Relaxed crystal structures

CuIn5S8 (F-43m), relaxed in HSEsol:
{"group": "F-43m", "cell": {"a": 10.625}, "sites": [["Cu", "4a", 0, 0, 0], ["In", "4c", 0.25, 0.25, 0.25], ["In", "16e", 0.6313, 0.6313, 0.6313], ["S", "16e", 0.3841, 0.3841, 0.3841], ["S", "16e", 0.8725, 0.8725, 0.8725]]}
